Relaxed structures from a DFT study of an O vacancy near the interface of amorphous ZrO2 on amorphous Al2O3

They can include metastable forms and reference structures, such as a clean host or a free molecule. Learned potentials proposed many of the starting structures, and made any amorphous part.

A reaction's end (Al52H2O157Zr40, charge +2), relaxed in r2SCAN:
251
Lattice="11 0 0 0 11 0 0 0 23.5601" pbc="T T T"
O 0.703 4.509 0.115
Zr 0.014 6.543 0.184
Zr 1.104 9.465 0.338
Zr 4.608 2.243 0.425
O 2.312 0.139 0.52
O 9.599 3.084 0.507
O 3.812 5.373 0.52
O 6.975 7.196 0.517
Zr 8.104 1.79 0.806
O 9.939 8.201 1.029
Zr 4.429 9.989 1.034
Zr 7.96 8.857 1.052
O 4.326 7.742 1.437
O 8.509 10.91 1.401
O 1.41 7.608 1.461
O 0.836 1.919 1.629
O 7.444 4.957 1.583
O 6.238 9.768 1.785
Zr 5.394 5.756 1.898
O 4.32 1.042 1.989
O 4.997 3.645 2.022
Zr 10.986 3.771 2.135
O 10.199 5.779 2.109
O 0.625 9.92 2.301
O 6.961 1.629 2.606
Zr 2.033 0.583 2.74
O 3.224 9.823 2.676
O 1.649 4.285 2.997
Zr 10.672 8.1 2.971
O 8.48 8.947 3.115
Zr 2.974 7.883 3.259
Zr 8.34 5.338 3.376
O 3.957 6.114 3.389
O 6.683 6.689 3.381
Zr 7.401 10.763 3.375
Zr 5.176 2.36 3.595
O 9.505 3.559 3.574
O 1.242 7.01 4
O 3.314 1.529 4.128
O 6.966 3.929 4.214
O 9.015 0.671 4.25
O 0.956 0.753 4.444
O 9.446 6.971 4.354
Zr 2.665 4.922 4.543
O 6.104 9.605 4.512
O 4.411 3.884 4.716
Zr 7.513 7.941 4.882
O 10.995 8.995 4.874
Zr 8.36 2.484 5.008
O 3.475 8.401 5.149
O 6.439 1.495 5.202
Zr 10.415 10.802 5.52
O 1.773 3.362 5.601
O 7.597 5.976 5.698
O 8.586 9.538 5.731
Zr 2.342 1.399 5.946
Zr 0.067 7.127 5.895
Zr 5.869 4.763 5.956
O 1.709 5.861 6.163
Zr 4.811 9.451 6.164
O 10.075 1.956 6.264
O 10.27 5.222 6.297
O 4.154 0.421 6.411
O 4.26 5.95 6.482
O 7.763 3.453 6.713
O 6.528 8.313 6.684
O 1.317 10.838 6.733
O 4.915 3.297 7.193
Zr 0.787 4.117 7.206
Zr 5.826 1.448 7.381
O 1.128 8.063 7.406
Zr 8.547 5.233 7.507
O 7.838 0.771 7.586
Zr 7.869 9.651 7.615
O 9.976 10.446 7.622
Zr 2.937 6.884 7.658
O 9.395 7.348 7.718
O 1.671 2.317 7.91
O 6.494 5.349 7.95
O 3.773 8.747 7.986
O 5.878 10.367 7.995
Zr 9.592 1.601 8.22
O 10.069 3.73 8.413
Zr 0.827 9.865 8.408
O 1.565 5.466 8.562
Zr 5.17 4.304 8.997
O 4.191 1.096 9.11
O 6.293 2.489 9.153
O 4.097 6.098 9.433
O 0.065 0.765 9.516
Zr 4.349 10.055 9.524
O 8.63 5.569 9.551
O 8.438 9.244 9.6
Zr 9.606 7.436 9.742
O 2.265 10.515 9.725
Zr 2.203 1.775 9.826
O 3.297 3.639 9.773
O 0.118 8.734 10.046
O 8.962 2.159 10.091
O 5.777 8.46 10.252
O 2.305 7.404 10.388
Zr 2.172 5.27 10.483
O 0.884 3.642 10.638
Zr 9.638 4.031 10.582
Zr 5.421 1.866 10.852
O 5.808 10.915 10.863
O 5.649 4.078 11.044
H 7.671 6.697 10.988
O 10.682 6.068 11.059
Zr 4.332 7.329 11.112
Zr 7.266 9.6 11.229
Zr 10.176 0.829 11.435
O 8.127 7.429 11.442
O 3.579 1.658 11.5
O 3.634 9.198 11.454
Zr 1.532 8.959 11.645
O 1.221 1.381 11.815
O 8.201 0.353 11.925
O 8.302 4.438 12.127
O 10.156 2.715 12.241
O 3.278 5.878 12.225
O 10.873 10.052 12.319
Al 0.86 3.146 12.387
Al 6.648 4.042 12.428
H 6.013 6.738 12.443
O 6.397 2.271 12.84
Al 10.802 6.265 12.841
Al 2.676 1.214 12.965
O 1.139 7.453 13.034
O 0.675 4.771 13.191
Al 7.491 7.202 13.249
O 7.234 9.015 13.192
O 2.07 10.444 13.41
Al 8.128 1.353 13.473
O 2.185 2.892 13.566
O 9.139 6.328 13.675
O 4.2 0.663 13.832
Al 2.776 6.563 13.83
O 9.803 0.757 13.853
O 6.694 4.755 14.028
O 3.546 8.186 14.098
Al 0.279 10.669 14.074
Al 8.5 4.611 14.21
Al 5.575 1.577 14.36
O 8.611 2.842 14.423
Al 3.566 10.009 14.421
O 6.979 0.496 14.573
O 4.398 5.91 14.669
Al 6.887 9.73 14.805
Al 1.509 4.067 14.855
O 6.773 7.293 14.964
O 0.834 1.188 15.081
Al 10.199 2.126 15.089
Al 4.901 7.584 15.195
Al 5.454 4.7 15.304
O 1.947 5.807 15.255
O 5.205 9.491 15.33
O 10.776 9.648 15.416
O 5.251 2.911 15.479
O 10.783 3.856 15.465
O 8.193 9.218 15.866
O 8.429 5.222 15.985
O 3.008 10.727 15.952
Al 8.191 7.37 16.148
Al 2.161 1.297 16.241
O 2.354 3.161 16.177
O 9.958 7.104 16.405
O 9.601 1.239 16.493
Al 10.221 5.203 16.635
Al 9.314 10.438 16.571
Al 0.045 8.471 16.706
O 4.318 7.432 16.856
Al 2.223 6.245 17
O 5.855 4.921 17.061
O 5.239 0.785 17.215
Al 4.313 10.325 17.178
Al 5.479 2.454 17.263
O 1.616 7.924 17.343
O 7.223 2.863 17.523
Al 7.635 4.664 17.526
O 0.684 5.519 17.559
O 7.346 7.179 17.706
O 8.004 -0.001 17.818
Al 8.487 1.678 17.757
O 10.334 9.708 17.836
O 2.444 1.517 17.944
Al 2.514 3.365 17.966
Al 5.603 7.664 18.017
O 9.543 4.366 18.109
O 3.166 5.181 18.06
O 5.55 9.404 18.181
O 2.978 10.072 18.419
O 4.378 3.159 18.539
Al 4.871 4.985 18.619
Al 2.124 8.657 18.883
Al 6.921 10.222 18.92
O 1.132 3.552 19.128
Al 0.119 5.06 19.244
O 9.114 2.055 19.329
O 7.59 5.119 19.269
O 5.29 6.592 19.352
Al 10.666 10.374 19.447
Al 2.638 0.506 19.467
Al 8.013 6.948 19.468
O 9.745 6.831 19.659
O 7.67 8.831 19.705
O 0.819 0.633 19.761
Al 8.784 3.831 19.785
O 0.667 8.982 19.85
O 1.104 6.225 20.225
O 3.027 7.915 20.179
O 6.664 0.43 20.261
Al 0.943 2.317 20.383
O 5.298 4.421 20.418
O 2.703 2.015 20.467
Al 3.93 3.222 20.593
Al 10.995 7.553 20.623
O 9.407 10.771 20.586
Al 8.235 1.272 20.716
O 10.228 4.232 20.738
O 3.702 10.65 20.782
Al 2.673 6.313 21.032
O 7.803 3.027 21.053
Al 5.726 6.055 21.134
O 7.263 6.949 21.179
Al 5.247 0.292 21.445
O 2.949 4.539 21.369
Al 7.213 8.682 21.402
Al 3.935 8.904 21.366
O 5.021 2.221 21.6
O 5.633 9.368 21.67
Al 6.344 3.442 21.838
O 4.352 6.943 21.91
O 0.402 2.402 22.09
O 0.068 8.073 22.328
Al 9.467 10.61 22.341
O 8.409 1 22.492
Al 10.313 3.852 22.544
O 6.366 5.05 22.555
O 8.342 9.273 22.609
O 1.992 6.396 22.745
O 9.382 5.502 22.941
Al 2.479 4.547 23.14
O 3.119 8.889 23.052
O 0.015 10.943 23.066
O 5.098 0.345 23.229
O 2.731 2.772 23.439
Al 1.244 1.522 23.458
O 6.55 2.704 23.509
Al 7.71 5.688 23.501
Al 3.482 7.09 23.538

A reaction's end (Al52H2O157Zr40, charge +2), relaxed in r2SCAN:
251
Lattice="11 0 0 0 11 0 0 0 23.5601" pbc="T T T"
O 0.718 4.507 0.101
Zr 0.023 6.532 0.178
Zr 1.129 9.469 0.294
Zr 4.617 2.24 0.424
O 2.33 0.14 0.494
O 9.614 3.08 0.507
O 3.836 5.365 0.501
O 6.965 7.183 0.501
Zr 8.11 1.794 0.802
O 9.888 8.154 1.006
Zr 7.935 8.85 1.039
Zr 4.421 9.995 1.027
O 1.387 7.63 1.441
O 4.322 7.737 1.433
O 8.508 10.909 1.39
O 0.85 1.916 1.617
O 7.456 4.941 1.57
O 6.226 9.763 1.781
Zr 5.407 5.737 1.891
O 4.314 1.03 1.984
O 4.998 3.631 2.027
Zr 10.996 3.767 2.141
O 10.207 5.744 2.081
O 0.593 9.948 2.239
O 6.953 1.623 2.59
Zr 2.015 0.577 2.739
O 3.195 9.809 2.659
Zr 10.66 8.155 2.917
O 1.673 4.281 2.976
O 8.481 8.961 3.099
Zr 2.988 7.865 3.241
Zr 8.354 5.339 3.36
O 3.968 6.092 3.377
O 6.698 6.688 3.35
Zr 7.405 10.768 3.361
Zr 5.17 2.325 3.595
O 9.531 3.569 3.61
O 1.228 7.024 3.94
O 3.301 1.509 4.129
O 6.986 3.94 4.211
O 8.985 0.673 4.292
O 9.462 6.971 4.314
O 0.938 0.736 4.442
Zr 2.707 4.866 4.536
O 6.103 9.628 4.504
O 4.431 3.841 4.726
O 0.008 9.036 4.81
Zr 7.507 7.941 4.87
Zr 8.355 2.505 5.045
O 3.455 8.377 5.139
O 6.423 1.528 5.208
Zr 10.391 10.796 5.542
O 1.733 3.331 5.574
O 7.592 6.002 5.699
Zr 0.135 7.137 5.756
O 8.606 9.47 5.756
Zr 2.318 1.372 5.954
Zr 5.889 4.753 5.955
O 1.706 5.825 6.095
Zr 4.802 9.433 6.158
O 10.085 1.988 6.294
O 4.142 0.4 6.41
O 10.241 5.394 6.435
O 4.243 5.927 6.414
O 6.475 8.291 6.646
O 7.774 3.512 6.725
O 1.284 10.822 6.749
O 4.934 3.292 7.199
Zr 0.727 4.092 7.17
Zr 5.824 1.415 7.379
O 1.055 8.018 7.368
O 7.82 0.75 7.55
Zr 8.502 5.325 7.58
Zr 2.918 6.853 7.594
O 9.947 10.435 7.625
Zr 7.877 9.522 7.663
O 1.682 2.329 7.902
O 6.452 5.38 7.956
O 8.96 7.515 7.953
O 3.754 8.705 7.987
O 5.867 10.327 7.999
Zr 9.53 1.596 8.239
O 10.051 3.719 8.426
Zr 0.752 9.808 8.414
O 1.586 5.392 8.508
Zr 5.177 4.277 8.996
O 4.171 1.101 9.08
O 6.288 2.459 9.154
O 4.047 6.067 9.336
O 0.027 0.767 9.518
Zr 4.334 10.086 9.491
O 8.624 5.534 9.624
O 8.427 9.445 9.703
O 2.225 10.512 9.667
Zr 2.175 1.745 9.805
O 3.317 3.62 9.822
Zr 9.396 7.459 9.973
O 8.938 2.166 10.124
O 0.04 8.719 10.064
O 2.232 7.386 10.296
O 5.769 8.457 10.3
Zr 2.139 5.239 10.432
O 0.884 3.604 10.624
Zr 9.658 4.027 10.597
Zr 5.403 1.871 10.858
Zr 4.214 7.354 10.941
O 5.755 10.928 10.865
O 5.71 4.088 11.043
O 10.7 6.046 11.081
Zr 7.246 9.64 11.295
Zr 10.15 0.82 11.441
O 3.55 9.208 11.385
O 3.56 1.606 11.475
O 8.213 7.67 11.634
Zr 1.478 8.964 11.605
O 1.215 1.342 11.812
O 8.181 0.4 11.987
H 6.174 6.696 12.066
O 8.375 4.451 12.212
O 3.335 5.937 12.166
O 10.185 2.701 12.265
Al 0.896 3.106 12.38
Al 6.718 4.01 12.422
O 10.858 10.047 12.352
H 5.715 6.455 12.628
O 6.397 2.268 12.843
Al 10.91 6.242 12.84
Al 2.686 1.171 12.95
O 1.216 7.455 13.023
O 0.788 4.753 13.162
O 7.182 9.146 13.31
Al 7.924 7.496 13.371
O 2.077 10.434 13.427
Al 8.146 1.374 13.527
O 2.225 2.848 13.56
O 9.313 6.361 13.738
O 4.235 0.637 13.81
Al 2.846 6.597 13.797
O 9.804 0.749 13.9
O 6.708 4.721 14.021
O 3.633 8.213 14.087
Al 0.292 10.676 14.087
Al 8.52 4.631 14.191
Al 5.567 1.608 14.35
Al 3.581 10.014 14.429
O 8.641 2.862 14.455
O 4.492 5.946 14.59
O 6.986 0.584 14.671
Al 1.565 4.067 14.831
O 6.896 7.269 14.905
Al 6.888 9.84 14.914
O 0.851 1.192 15.09
Al 10.228 2.14 15.101
O 2.036 5.811 15.229
Al 4.979 7.604 15.183
Al 5.481 4.699 15.293
O 10.831 3.876 15.44
O 5.23 9.502 15.42
O 10.798 9.642 15.426
O 5.23 2.916 15.49
O 8.221 9.226 15.888
O 8.46 5.233 15.982
O 3.04 10.752 15.953
Al 2.181 1.31 16.239
O 2.383 3.168 16.17
Al 8.22 7.367 16.194
O 9.98 7.114 16.441
O 9.645 1.252 16.517
Al 10.253 5.202 16.623
Al 9.36 10.45 16.58
Al 0.074 8.474 16.723
O 4.368 7.393 16.829
O 5.882 4.923 17.048
Al 2.263 6.248 16.983
Al 4.336 10.329 17.184
O 5.272 0.78 17.27
Al 5.496 2.45 17.266
O 1.652 7.925 17.338
O 7.242 2.862 17.512
Al 7.662 4.654 17.512
O 0.721 5.52 17.537
O 7.348 7.187 17.715
O 8.024 -0.001 17.811
Al 8.505 1.679 17.757
O 10.368 9.715 17.847
O 2.465 1.528 17.941
Al 2.536 3.374 17.959
Al 5.61 7.662 18.026
O 9.576 4.365 18.099
O 3.195 5.184 18.052
O 5.554 9.396 18.206
O 2.987 10.078 18.411
O 4.398 3.163 18.536
Al 4.898 4.981 18.612
Al 2.14 8.662 18.884
Al 6.933 10.23 18.916
O 1.157 3.559 19.119
Al 0.145 5.064 19.229
O 9.128 2.06 19.327
O 7.617 5.119 19.254
O 5.302 6.585 19.352
Al 2.656 0.514 19.461
Al 8.033 6.95 19.466
Al 10.688 10.381 19.459
O 9.766 6.834 19.65
O 7.697 8.839 19.697
O 0.838 0.642 19.758
Al 8.809 3.835 19.781
O 0.689 8.985 19.857
O 1.125 6.232 20.213
O 3.051 7.917 20.169
O 6.684 0.436 20.258
Al 0.96 2.328 20.377
O 5.324 4.415 20.41
O 2.72 2.021 20.464
Al 3.95 3.223 20.585
Al 0.013 7.553 20.62
O 9.422 10.777 20.588
Al 8.251 1.278 20.715
O 10.256 4.233 20.728
O 3.72 10.655 20.772
Al 2.693 6.314 21.022
O 7.828 3.036 21.055
Al 5.746 6.051 21.128
O 7.279 6.951 21.166
Al 5.264 0.297 21.439
O 2.97 4.542 21.357
Al 7.229 8.686 21.389
Al 3.957 8.909 21.352
O 5.039 2.219 21.591
O 5.651 9.372 21.655
Al 6.361 3.439 21.832
O 4.375 6.943 21.897
O 0.414 2.401 22.082
O 0.084 8.075 22.324
Al 9.47 10.613 22.345
O 8.415 1.004 22.49
Al 10.326 3.848 22.539
O 6.384 5.048 22.544
O 8.343 9.277 22.604
O 2.014 6.399 22.738
O 9.391 5.494 22.924
O 3.143 8.887 23.035
O 0.027 10.945 23.048
Al 2.493 4.546 23.128
O 5.111 0.343 23.225
Al 1.261 1.526 23.448
O 2.746 2.773 23.426
O 6.555 2.706 23.504
Al 7.723 5.682 23.495
Al 3.512 7.085 23.519

A reaction's end (Al52H2O157Zr40, charge +2), relaxed in r2SCAN:
251
Lattice="11 0 0 0 11 0 0 0 23.5601" pbc="T T T"
O 0.691 4.497 0.136
Al 3.271 7.122 0.089
Zr 0.006 6.546 0.151
Zr 4.606 2.237 0.413
Zr 1.104 9.451 0.361
O 9.6 3.078 0.519
O 7.045 7.239 0.496
O 2.309 0.132 0.57
O 3.715 5.398 0.557
Zr 8.117 1.776 0.825
O 10.075 8.272 1.037
Zr 4.47 9.969 1.046
Zr 8.019 8.887 1.06
O 1.632 7.543 1.297
O 4.358 7.757 1.428
O 8.572 10.917 1.432
O 7.432 4.978 1.567
O 0.844 1.922 1.657
O 6.298 9.794 1.768
Zr 5.356 5.773 1.855
O 4.335 1.054 1.988
O 4.991 3.65 2
Zr 0.005 3.778 2.139
O 10.209 5.847 2.108
O 0.75 9.813 2.378
O 6.975 1.604 2.632
O 3.332 9.845 2.736
Zr 2.079 0.571 2.752
O 1.639 4.303 3.03
Zr 10.665 8.048 3.025
O 8.505 8.922 3.111
Zr 2.994 7.909 3.272
Zr 8.314 5.346 3.351
O 3.965 6.124 3.388
O 6.665 6.704 3.357
Zr 7.445 10.749 3.433
Zr 5.185 2.359 3.57
O 9.5 3.595 3.561
O 1.262 7.056 3.931
O 3.337 1.517 4.138
O 9.075 0.739 4.183
O 6.953 3.92 4.184
O 0.975 0.759 4.442
O 9.411 6.958 4.38
O 6.047 9.569 4.457
Zr 2.669 4.959 4.564
O 4.408 3.871 4.7
Zr 7.475 7.935 4.857
O 10.915 8.969 4.941
Zr 8.364 2.502 4.989
O 6.462 1.468 5.223
O 3.46 8.34 5.223
Zr 10.42 10.834 5.49
O 1.793 3.376 5.613
O 8.465 9.695 5.627
O 7.542 5.977 5.672
Zr 5.869 4.732 5.924
Zr 2.353 1.407 5.955
Zr 10.933 7.154 6.018
O 1.62 5.897 6.131
Zr 4.811 9.472 6.141
O 10.041 1.97 6.252
O 10.21 5.184 6.276
O 4.164 0.45 6.426
O 4.191 5.861 6.457
O 7.679 3.465 6.692
O 6.518 8.321 6.659
O 1.305 10.861 6.738
O 4.873 3.28 7.205
Zr 0.753 4.123 7.178
Zr 5.841 1.475 7.401
O 1.127 8.088 7.426
Zr 8.509 5.264 7.49
Zr 2.92 6.915 7.577
O 9.374 7.38 7.614
Zr 7.859 9.678 7.572
O 9.955 10.454 7.57
O 7.817 0.816 7.688
O 1.644 2.329 7.916
O 6.448 5.366 7.932
O 3.797 8.741 7.974
O 5.876 10.38 7.951
Zr 9.615 1.59 8.228
O 10.037 3.71 8.392
Zr 0.793 9.875 8.421
O 1.554 5.478 8.517
Zr 5.081 4.336 8.935
O 4.251 1.133 9.105
O 6.274 2.683 9.302
O 4.059 6.143 9.41
O 0.062 0.739 9.522
O 8.675 5.608 9.493
O 8.42 9.278 9.521
Zr 4.356 10.061 9.486
O 2.286 10.557 9.663
Zr 2.197 1.801 9.819
O 3.264 3.683 9.78
Zr 9.505 7.449 9.871
O 8.983 2.12 10.093
O 0.106 8.735 10.052
O 5.784 8.458 10.238
Zr 2.075 5.326 10.446
Zr 9.616 4.028 10.539
O 2.279 7.408 10.452
O 0.884 3.613 10.613
O 5.816 10.895 10.823
Zr 5.433 1.791 10.878
O 10.729 6.018 11.045
Zr 4.344 7.367 11.091
Zr 7.327 9.563 11.228
O 5.351 4.229 11.316
Zr 10.171 0.848 11.445
O 3.621 9.23 11.405
O 3.583 1.686 11.498
O 8.42 7.72 11.567
H 4.527 4.604 11.734
Zr 1.513 8.963 11.653
O 1.229 1.373 11.805
O 8.193 0.352 11.936
O 8.184 4.38 11.883
O 10.163 2.742 12.248
O 3.347 5.791 12.185
O 10.874 10.068 12.331
Al 0.877 3.143 12.371
H 6.124 6.709 12.354
Al 6.653 4.042 12.494
O 6.382 2.273 12.842
Al 10.823 6.231 12.828
Al 2.681 1.198 12.957
O 1.164 7.424 13.03
Al 7.579 7.244 13.14
O 0.751 4.768 13.176
O 7.081 9.043 13.195
O 2.075 10.433 13.412
Al 8.123 1.344 13.48
O 2.19 2.862 13.573
O 9.165 6.196 13.64
O 4.217 0.639 13.807
Al 2.811 6.524 13.797
O 9.8 0.763 13.856
O 3.606 8.158 14.027
O 6.752 4.718 14.082
Al 0.276 10.67 14.076
Al 5.564 1.568 14.384
O 8.613 2.842 14.414
Al 8.533 4.608 14.356
Al 3.576 9.988 14.407
O 6.977 0.508 14.594
O 4.441 5.884 14.628
Al 1.515 4.063 14.848
Al 6.863 9.74 14.809
O 6.823 7.273 14.927
O 0.823 1.182 15.094
Al 10.201 2.122 15.088
O 1.993 5.794 15.244
Al 4.948 7.561 15.16
Al 5.478 4.695 15.327
O 10.758 3.884 15.439
O 5.191 9.479 15.364
O 10.771 9.644 15.411
O 5.239 2.915 15.487
O 8.183 9.232 15.86
O 3.008 10.723 15.931
O 8.439 5.225 16.054
Al 2.162 1.286 16.242
O 2.334 3.152 16.18
Al 8.181 7.393 16.161
O 9.957 7.111 16.397
O 9.587 1.243 16.495
Al 9.311 10.438 16.573
Al 10.235 5.219 16.662
Al 0.055 8.472 16.702
O 4.34 7.393 16.824
Al 2.257 6.242 16.99
O 5.868 4.915 17.08
O 5.249 0.781 17.163
Al 4.327 10.313 17.151
Al 5.484 2.446 17.268
O 1.63 7.918 17.327
O 7.228 2.855 17.524
O 0.715 5.507 17.545
Al 7.638 4.651 17.562
O 7.34 7.19 17.717
Al 8.483 1.665 17.775
O 10.341 9.709 17.83
O 8.011 10.985 17.841
O 2.476 1.508 17.941
Al 2.529 3.355 17.965
Al 5.594 7.659 18.019
O 9.58 4.368 18.139
O 3.188 5.166 18.054
O 5.556 9.401 18.179
O 2.99 10.063 18.396
O 4.397 3.148 18.555
Al 4.885 4.98 18.641
Al 2.137 8.65 18.874
Al 6.927 10.202 18.944
O 1.155 3.53 19.131
Al 0.149 5.032 19.235
O 9.1 2.064 19.343
O 7.603 5.11 19.286
O 5.291 6.593 19.365
Al 10.679 10.372 19.442
Al 2.659 0.487 19.464
Al 7.995 6.944 19.492
O 9.726 6.845 19.666
O 7.654 8.814 19.745
O 0.836 0.627 19.753
Al 8.807 3.838 19.812
O 0.68 8.979 19.834
O 1.12 6.232 20.166
O 3.042 7.909 20.163
O 6.668 0.424 20.273
Al 0.971 2.302 20.396
O 5.314 4.423 20.435
O 2.727 1.992 20.472
Al 3.949 3.207 20.592
Al 0.004 7.546 20.598
O 9.42 10.779 20.578
Al 8.234 1.275 20.734
O 10.258 4.233 20.75
O 3.718 10.621 20.772
Al 2.678 6.305 21.015
O 7.829 3.045 21.095
Al 5.677 6.065 21.184
O 7.244 6.92 21.214
O 2.958 4.52 21.351
Al 7.214 8.658 21.449
Al 3.937 8.866 21.393
Al 5.248 0.271 21.452
O 5.04 2.216 21.605
O 5.636 9.351 21.709
Al 6.353 3.446 21.863
O 4.295 6.944 21.949
O 0.41 2.391 22.098
O 0.051 8.068 22.3
Al 9.495 10.611 22.33
O 8.421 0.987 22.504
Al 10.313 3.836 22.554
O 6.311 5.05 22.611
O 8.38 9.271 22.61
O 1.924 6.345 22.669
O 9.378 5.49 22.936
Al 2.458 4.536 23.119
O 3.084 8.909 23.051
O 0.032 10.948 23.077
O 5.083 0.338 23.23
O 2.726 2.762 23.432
Al 1.242 1.512 23.482
O 6.559 2.686 23.523
Al 7.704 5.706 23.484
